Relaxed structures from a DFT study of the 30° Shockley partial in CdTe (F-43m)

They can include metastable forms and reference structures, such as a clean host or a free molecule. Learned potentials proposed many of the starting structures, and made any amorphous part.

A clean dipole's atoms and cell (144 Cd and 144 Te atoms), relaxed in r2SCAN:
288
Lattice="24.88 -22.719 1.0983 23.4303 22.719 -1.3775 0 0 9.274" pbc="T T T"
Cd 33.176 11.877 -0.674
Te 30.516 10.89 -0.561
Cd 17.083 11.755 -0.566
Te 17.116 14.619 -0.565
Te 19.803 7.051 -0.501
Te 27.882 7.09 -0.466
Cd 22.478 7.995 -0.459
Cd 30.536 8.065 -0.539
Te 22.471 10.842 -0.501
Cd 25.147 11.799 -0.5
Te 25.169 14.64 -0.476
Cd 19.809 15.551 -0.486
Cd 27.847 15.612 -0.517
Cd 27.95 4.258 -0.368
Te 19.872 18.403 -0.406
Te 27.895 18.447 -0.433
Cd 22.569 19.368 -0.386
Te 30.88 -0.504 -0.134
Cd 25.519 0.469 -0.14
Cd 33.489 0.519 -0.135
Cd 17.455 0.391 0.005
Te 28.432 -4.261 0.069
Cd 23.029 -3.313 0.073
Cd 31.107 -3.343 0.107
Te 20.377 -4.26 0.153
Te 36.629 -4.21 0.201
Cd 36.61 -7.097 0.32
Te 17.787 -8.059 0.365
Cd 15.077 -3.255 0.429
Cd 12.432 -7.078 0.639
Cd 39.339 -3.388 0.605
Te 9.749 -8.027 0.752
Te 12.421 -4.276 0.751
Cd 7.148 -3.286 0.869
Te 39.596 -0.508 0.906
Te 47.593 -0.505 0.851
Cd 44.948 0.462 0.912
Te 7.246 -0.449 0.972
Cd 4.606 0.501 1.089
Cd 12.872 0.317 1.268
Te 4.864 3.335 1.317
Cd 7.582 4.264 1.329
Cd 39.953 4.377 1.315
Te 7.645 7.116 1.426
Te 39.927 7.177 1.399
Te 13.049 3.211 1.511
Cd 10.362 7.988 1.539
Cd 37.238 0.76 1.561
Te 37.251 3.514 1.628
Cd 34.533 8.135 1.618
Te 34.529 10.944 1.635
Cd 13.061 11.788 1.625
Te 15.74 6.99 1.721
Cd 15.76 4.102 1.781
Te 31.896 7.119 1.777
Cd 18.415 7.952 1.808
Te 18.431 10.815 1.759
Te 26.5 10.865 1.817
Cd 21.112 11.763 1.815
Cd 29.169 11.835 1.762
Te 21.147 14.615 1.832
Te 29.179 14.665 1.795
Cd 23.831 15.576 1.846
Te 21.261 3.293 1.928
Cd 31.932 4.299 1.86
Te 23.853 7.076 1.864
Cd 26.52 8.03 1.851
Te 23.891 18.419 1.927
Cd 26.578 19.398 1.895
Te 29.307 3.297 1.958
Cd 23.923 4.236 1.961
Te 26.877 -0.488 2.19
Te 34.874 -0.5 2.195
Cd 21.51 0.463 2.168
Cd 29.522 0.472 2.17
Te 18.878 -0.486 2.299
Te 24.394 -4.257 2.396
Te 32.503 -4.26 2.439
Cd 27.058 -3.322 2.378
Te 21.726 -19.429 2.531
Cd 24.41 -18.448 2.455
Te 24.482 -15.612 2.539
Cd 27.168 -14.656 2.505
Te 27.187 -11.814 2.53
Cd 29.871 -10.88 2.538
Te 29.86 -8.031 2.496
Cd 24.464 -7.09 2.494
Cd 32.546 -7.121 2.545
Cd 35.193 -3.37 2.483
Cd 19.01 -3.311 2.464
Cd 19.189 -14.627 2.639
Te 35.254 -11.86 2.619
Cd 21.835 -10.858 2.583
Te 21.796 -8.032 2.563
Te 19.162 -11.813 2.686
Te 37.956 -8.054 2.654
Cd 16.444 -7.106 2.684
Te 16.39 -4.307 2.702
Cd 40.655 -7.162 2.849
Cd 13.783 -10.848 2.869
Te 13.768 -8.04 2.94
Te 40.707 -4.293 2.922
Cd 43.423 -3.374 3.013
Cd 8.422 -7.071 3.08
Cd 11.133 -3.258 3.085
Te 8.451 -4.252 3.174
Te 43.597 -0.523 3.221
Cd 40.987 0.511 3.231
Cd 8.604 0.496 3.282
Te 3.271 -0.477 3.399
Te 11.216 -0.462 3.403
Cd 0.622 0.476 3.455
Te 8.92 3.327 3.649
Te 41.183 3.314 3.618
Cd 38.588 8.12 3.731
Cd 11.683 4.141 3.813
Te 11.692 7.024 3.864
Te 35.9 7.216 3.927
Cd 35.854 4.422 3.96
Cd 14.386 7.944 4.026
Te 14.398 10.821 3.955
Cd 33.176 11.877 3.963
Te 17.194 3.228 4.14
Te 19.804 7.052 4.136
Cd 30.537 8.065 4.098
Te 22.471 10.842 4.136
Te 30.516 10.89 4.076
Cd 17.083 11.755 4.071
Cd 25.147 11.799 4.137
Te 17.116 14.619 4.072
Cd 27.847 15.612 4.12
Te 14.908 -0.606 4.249
Te 33.285 3.323 4.186
Cd 19.85 4.198 4.229
Te 27.882 7.09 4.171
Cd 22.478 7.995 4.178
Te 25.169 14.64 4.161
Cd 19.809 15.551 4.151
Te 19.872 18.403 4.231
Te 27.895 18.447 4.204
Te 25.3 3.298 4.291
Cd 27.95 4.258 4.269
Cd 22.569 19.368 4.251
Te 22.874 -0.484 4.503
Te 30.88 -0.504 4.503
Cd 25.52 0.469 4.497
Cd 33.489 0.519 4.502
Cd 17.455 0.391 4.642
Cd 28.416 -18.442 4.737
Te 28.432 -4.261 4.706
Cd 23.029 -3.313 4.71
Cd 31.107 -3.343 4.744
Te 25.721 -19.408 4.767
Te 28.497 -15.599 4.82
Cd 31.193 -14.663 4.842
Cd 25.844 -10.873 4.849
Te 25.819 -8.034 4.815
Cd 28.495 -7.104 4.809
Te 20.377 -4.26 4.79
Te 36.629 -4.21 4.838
Cd 20.441 -18.443 4.858
Te 20.485 -15.617 4.949
Cd 23.165 -14.652 4.864
Te 23.166 -11.82 4.897
Te 31.221 -11.81 4.86
Cd 33.918 -10.902 4.93
Te 33.923 -8.034 4.873
Cd 20.444 -7.082 4.884
Cd 17.818 -10.871 5.013
Te 17.787 -8.059 5.002
Cd 36.61 -7.097 4.957
Cd 15.077 -3.255 5.066
Te 15.133 -11.79 5.174
Cd 39.339 -3.388 5.242
Cd 12.432 -7.078 5.276
Te 9.749 -8.027 5.389
Te 12.421 -4.276 5.388
Cd 7.148 -3.286 5.506
Te 39.596 -0.508 5.543
Te 47.593 -0.505 5.488
Cd 44.947 0.462 5.549
Te 7.247 -0.449 5.609
Cd 4.606 0.501 5.726
Cd 12.867 0.317 5.902
Te 4.864 3.335 5.954
Cd 7.582 4.264 5.966
Cd 39.953 4.377 5.952
Te 39.927 7.177 6.036
Te 13.049 3.211 6.148
Te 7.645 7.116 6.063
Cd 37.238 0.76 6.198
Cd 10.362 7.988 6.176
Te 37.251 3.514 6.265
Cd 34.533 8.135 6.255
Te 34.529 10.944 6.272
Cd 13.061 11.788 6.262
Cd 15.759 4.102 6.418
Te 15.74 6.99 6.358
Te 31.896 7.119 6.414
Cd 18.415 7.951 6.445
Te 18.431 10.815 6.396
Cd 29.169 11.835 6.399
Te 29.179 14.665 6.432
Cd 31.932 4.299 6.497
Te 23.853 7.076 6.501
Cd 26.52 8.03 6.488
Te 26.5 10.865 6.454
Cd 21.112 11.763 6.452
Te 21.147 14.615 6.469
Cd 23.831 15.576 6.483
Cd 26.578 19.398 6.532
Te 21.261 3.293 6.565
Te 29.307 3.297 6.595
Cd 23.923 4.236 6.598
Te 23.891 18.419 6.564
Te 26.877 -0.488 6.827
Te 34.874 -0.5 6.832
Cd 21.51 0.462 6.805
Cd 29.522 0.472 6.807
Te 18.878 -0.486 6.936
Te 24.394 -4.257 7.034
Cd 27.058 -3.322 7.015
Cd 24.41 -18.448 7.092
Cd 27.168 -14.656 7.142
Te 29.86 -8.031 7.133
Cd 24.464 -7.09 7.131
Te 32.503 -4.26 7.076
Cd 35.193 -3.37 7.12
Cd 19.01 -3.311 7.101
Te 21.726 -19.429 7.168
Te 24.482 -15.612 7.176
Te 27.187 -11.814 7.167
Cd 21.835 -10.858 7.22
Cd 29.871 -10.88 7.175
Te 21.796 -8.032 7.2
Cd 32.546 -7.121 7.182
Cd 19.189 -14.627 7.276
Te 35.254 -11.86 7.256
Te 19.162 -11.813 7.323
Te 37.956 -8.054 7.291
Cd 16.444 -7.106 7.321
Te 16.389 -4.307 7.339
Cd 13.783 -10.848 7.506
Cd 40.654 -7.162 7.486
Te 13.768 -8.04 7.577
Te 40.707 -4.293 7.559
Cd 43.423 -3.374 7.65
Cd 8.422 -7.071 7.717
Cd 11.133 -3.257 7.722
Te 8.451 -4.251 7.812
Te 43.597 -0.523 7.858
Cd 8.605 0.496 7.919
Cd 40.987 0.511 7.868
Te 3.271 -0.477 8.036
Te 11.217 -0.461 8.042
Cd 0.622 0.476 8.092
Te 8.92 3.327 8.286
Te 41.183 3.314 8.255
Cd 11.683 4.14 8.45
Cd 38.588 8.12 8.368
Te 11.692 7.023 8.502
Cd 35.854 4.422 8.597
Te 35.9 7.216 8.564
Te 14.398 10.821 8.592
Cd 14.386 7.944 8.663
Te 17.193 3.227 8.777
Te 33.285 3.323 8.823
Te 14.909 -0.607 8.885
Te 25.3 3.298 8.928
Cd 19.85 4.198 8.866
Te 22.874 -0.484 9.14
Te 25.721 -19.408 9.404
Cd 28.416 -18.442 9.374
Cd 28.495 -7.104 9.446
Cd 20.441 -18.443 9.495
Te 28.497 -15.599 9.458
Cd 23.165 -14.652 9.501
Cd 31.193 -14.663 9.479
Te 23.166 -11.82 9.534
Te 31.221 -11.81 9.497
Cd 25.844 -10.873 9.486
Te 25.819 -8.034 9.452
Te 33.923 -8.034 9.51
Cd 20.443 -7.082 9.521
Te 20.485 -15.617 9.586
Cd 17.818 -10.871 9.65
Cd 33.918 -10.901 9.567
Te 15.132 -11.79 9.811

A clean dipole's atoms and cell (144 Cd and 144 Te atoms), relaxed in r2SCAN:
288
Lattice="24.8605 -22.7176 1.0786 23.444 22.7176 -1.3511 0 0 9.274" pbc="T T T"
Cd 31.507 11.876 -0.654
Te 12.732 10.828 -0.648
Te 31.507 14.689 -0.606
Te 18.142 7.07 -0.471
Cd 28.868 8.064 -0.518
Te 20.805 10.851 -0.474
Te 28.847 10.889 -0.539
Cd 15.415 11.762 -0.535
Cd 23.481 11.805 -0.475
Te 15.448 14.625 -0.535
Cd 18.141 15.556 -0.457
Cd 26.178 15.615 -0.493
Te 26.214 7.089 -0.444
Cd 20.817 8.007 -0.433
Te 23.499 14.644 -0.45
Te 26.223 18.447 -0.41
Cd 20.901 19.373 -0.357
Cd 26.281 4.258 -0.348
Te 29.202 -0.507 -0.118
Cd 23.847 0.471 -0.127
Cd 31.811 0.518 -0.118
Cd 15.85 0.471 -0.044
Te 18.696 -4.259 0.145
Te 26.748 -4.262 0.077
Cd 21.35 -3.31 0.072
Cd 29.425 -3.347 0.118
Te 32.24 -8.05 0.25
Te 34.944 -4.212 0.213
Cd 34.922 -7.1 0.33
Cd 13.354 -3.282 0.32
Te 16.097 -8.042 0.359
Cd 10.745 -7.084 0.625
Cd 37.654 -3.386 0.616
Te 10.721 -4.28 0.724
Te 43.064 -4.31 0.703
Cd 5.464 -3.285 0.853
Te 37.916 -0.506 0.918
Te 45.907 -0.5 0.865
Cd 43.263 0.469 0.926
Te 5.573 -0.452 0.964
Cd 2.936 0.502 1.098
Cd 10.819 0.301 1.202
Te 43.48 3.298 1.172
Cd 38.279 4.38 1.334
Cd 5.936 4.248 1.372
Te 38.256 7.181 1.419
Cd 35.558 0.761 1.578
Te 11.36 3.168 1.56
Te 35.578 3.515 1.65
Cd 8.707 7.957 1.614
Cd 32.864 8.135 1.639
Te 32.86 10.943 1.655
Cd 30.176 15.641 1.723
Cd 14.07 4.072 1.818
Te 14.064 6.971 1.752
Te 30.227 7.118 1.798
Cd 16.733 7.948 1.837
Te 16.759 10.813 1.787
Te 24.83 10.866 1.842
Cd 19.44 11.764 1.843
Cd 27.499 11.833 1.785
Te 27.504 14.66 1.819
Cd 30.26 4.298 1.881
Te 22.189 7.08 1.889
Cd 24.855 8.031 1.874
Te 19.477 14.617 1.86
Cd 22.16 15.578 1.873
Cd 24.91 19.399 1.92
Te 19.6 3.301 1.954
Te 27.636 3.295 1.979
Cd 22.261 4.242 1.984
Te 22.221 18.421 1.955
Te 25.2 -0.489 2.204
Te 33.196 -0.502 2.211
Cd 19.845 0.471 2.183
Cd 27.846 0.469 2.186
Te 17.21 -0.479 2.266
Te 28.067 -19.383 2.418
Te 22.709 -4.254 2.398
Te 30.82 -4.265 2.45
Cd 17.319 -3.306 2.447
Cd 25.377 -3.323 2.387
Cd 22.722 -18.443 2.45
Te 22.795 -15.607 2.536
Te 30.846 -15.615 2.543
Cd 25.483 -14.656 2.508
Te 25.501 -11.813 2.533
Cd 28.188 -10.885 2.547
Te 28.176 -8.035 2.504
Cd 22.78 -7.089 2.497
Cd 33.51 -3.372 2.496
Cd 17.502 -14.615 2.634
Te 33.571 -11.882 2.643
Cd 20.15 -10.853 2.581
Te 20.11 -8.026 2.559
Cd 30.864 -7.128 2.555
Te 14.684 -4.275 2.634
Te 17.473 -11.799 2.679
Cd 36.25 -10.929 2.736
Te 36.268 -8.053 2.665
Cd 14.748 -7.079 2.675
Cd 12.099 -10.845 2.858
Te 12.083 -8.037 2.927
Cd 38.966 -7.158 2.859
Te 39.02 -4.289 2.933
Cd 41.736 -3.368 3.023
Cd 9.41 -3.218 3.04
Te 6.75 -4.261 3.162
Te 41.915 -0.518 3.235
Cd 39.305 0.515 3.244
Cd 47.251 0.481 3.189
Cd 6.97 0.427 3.279
Te 1.594 -0.476 3.405
Te 9.559 -0.487 3.532
Cd 42.197 4.284 3.499
Te 39.509 3.318 3.637
Te 7.256 3.281 3.688
Cd 36.917 8.123 3.75
Cd 10.029 4.032 3.9
Te 10.035 6.949 3.926
Te 34.23 7.216 3.948
Cd 34.181 4.422 3.981
Cd 12.704 7.939 4.049
Te 12.726 10.817 3.983
Cd 31.506 11.873 3.983
Te 31.508 14.686 4.029
Cd 28.868 8.063 4.12
Te 28.846 10.887 4.098
Cd 15.41 11.755 4.098
Te 15.446 14.62 4.1
Cd 26.177 15.613 4.144
Te 15.526 3.229 4.167
Te 31.612 3.322 4.206
Cd 18.177 4.206 4.248
Te 18.138 7.058 4.16
Te 26.214 7.089 4.195
Cd 20.812 8 4.201
Te 20.803 10.846 4.162
Cd 23.479 11.802 4.161
Te 23.498 14.641 4.187
Cd 18.139 15.554 4.178
Te 26.222 18.446 4.23
Te 13.19 -0.555 4.339
Te 23.632 3.299 4.314
Cd 26.282 4.258 4.29
Cd 20.9 19.373 4.279
Te 21.195 -0.479 4.519
Te 29.203 -0.509 4.518
Cd 23.844 0.47 4.512
Cd 31.811 0.518 4.518
Cd 15.774 0.374 4.595
Cd 26.733 -18.444 4.737
Te 26.75 -4.264 4.714
Cd 21.341 -3.31 4.709
Te 24.034 -19.403 4.762
Te 26.81 -15.599 4.824
Te 24.135 -8.033 4.817
Cd 26.813 -7.108 4.817
Te 18.683 -4.25 4.776
Cd 29.427 -3.349 4.756
Te 18.797 -15.607 4.943
Cd 29.508 -14.668 4.853
Cd 21.479 -14.648 4.862
Te 21.481 -11.815 4.894
Te 29.536 -11.814 4.87
Cd 24.161 -10.872 4.853
Cd 32.234 -10.905 4.944
Te 32.238 -8.038 4.885
Cd 18.755 -7.074 4.877
Te 34.944 -4.21 4.851
Cd 16.128 -10.85 5.004
Te 16.092 -8.035 4.993
Cd 34.923 -7.097 4.969
Cd 13.371 -3.246 4.993
Te 13.449 -11.785 5.164
Cd 10.743 -7.074 5.262
Te 10.726 -4.28 5.338
Te 43.064 -4.311 5.339
Cd 37.654 -3.385 5.253
Cd 5.461 -3.281 5.498
Te 45.91 -0.499 5.501
Te 37.915 -0.505 5.556
Te 5.557 -0.449 5.614
Cd 43.266 0.469 5.563
Cd 2.923 0.501 5.737
Te 43.481 3.298 5.809
Cd 5.92 4.253 5.988
Cd 38.278 4.38 5.971
Te 38.256 7.181 6.055
Cd 35.558 0.761 6.215
Cd 8.698 7.977 6.205
Te 11.444 3.178 6.267
Te 35.577 3.515 6.286
Cd 32.864 8.134 6.276
Te 32.86 10.942 6.293
Cd 14.102 4.167 6.434
Te 14.087 7.035 6.385
Te 30.227 7.118 6.435
Te 16.768 10.833 6.424
Cd 27.5 11.835 6.422
Cd 30.181 15.643 6.356
Cd 30.261 4.298 6.518
Te 22.185 7.08 6.526
Cd 16.765 7.974 6.471
Cd 24.852 8.031 6.511
Te 24.83 10.866 6.479
Cd 19.449 11.775 6.478
Te 19.479 14.625 6.497
Te 27.508 14.663 6.456
Cd 22.164 15.582 6.509
Cd 11.922 0.307 6.638
Te 19.592 3.302 6.586
Te 27.637 3.294 6.616
Cd 22.255 4.24 6.619
Te 22.22 18.424 6.591
Cd 24.907 19.402 6.556
Te 25.202 -0.49 6.84
Te 33.195 -0.501 6.849
Cd 19.835 0.474 6.823
Cd 27.848 0.469 6.822
Te 17.199 -0.485 6.908
Te 22.709 -4.255 7.031
Cd 25.376 -3.324 7.022
Te 28.057 -19.384 7.056
Cd 22.725 -18.443 7.087
Cd 25.485 -14.657 7.147
Te 28.177 -8.036 7.142
Cd 22.78 -7.089 7.132
Te 30.821 -4.267 7.089
Cd 33.509 -3.372 7.133
Cd 17.334 -3.308 7.102
Te 22.796 -15.607 7.175
Te 30.84 -15.611 7.171
Te 25.502 -11.814 7.171
Cd 20.149 -10.853 7.215
Cd 28.19 -10.886 7.187
Te 20.109 -8.027 7.191
Cd 30.864 -7.13 7.197
Cd 17.501 -14.615 7.269
Te 33.569 -11.869 7.268
Te 17.472 -11.798 7.314
Te 36.269 -8.056 7.302
Cd 14.747 -7.094 7.32
Te 14.697 -4.286 7.277
Cd 36.254 -10.934 7.371
Cd 12.098 -10.848 7.496
Cd 38.966 -7.159 7.495
Te 12.081 -8.04 7.563
Te 39.021 -4.29 7.57
Cd 41.737 -3.369 7.66
Cd 9.449 -3.278 7.684
Te 6.765 -4.257 7.797
Cd 47.247 0.481 7.828
Te 41.915 -0.518 7.87
Cd 6.904 0.534 7.914
Cd 39.306 0.515 7.88
Te 1.589 -0.474 8.048
Te 9.514 -0.474 7.977
Cd 42.196 4.285 8.135
Te 7.274 3.344 8.314
Te 39.509 3.318 8.273
Cd 36.917 8.121 8.388
Cd 10.044 4.176 8.516
Te 10.026 7.045 8.547
Cd 34.181 4.422 8.618
Te 34.23 7.216 8.585
Cd 12.723 7.951 8.7
Te 15.537 3.281 8.796
Te 31.612 3.322 8.844
Te 23.631 3.299 8.948
Cd 18.205 4.222 8.894
Te 13.23 -0.505 9.148
Te 21.2 -0.48 9.151
Te 24.034 -19.403 9.401
Cd 26.733 -18.443 9.379
Te 26.814 -15.598 9.463
Cd 29.516 -14.674 9.495
Cd 21.478 -14.647 9.498
Te 21.479 -11.814 9.531
Te 29.538 -11.819 9.508
Cd 24.159 -10.872 9.489
Te 24.133 -8.032 9.454
Cd 18.76 -7.083 9.513
Cd 26.811 -7.107 9.454
Te 18.796 -15.606 9.579
Cd 16.13 -10.857 9.642
Cd 32.239 -10.922 9.587
Te 13.449 -11.787 9.802
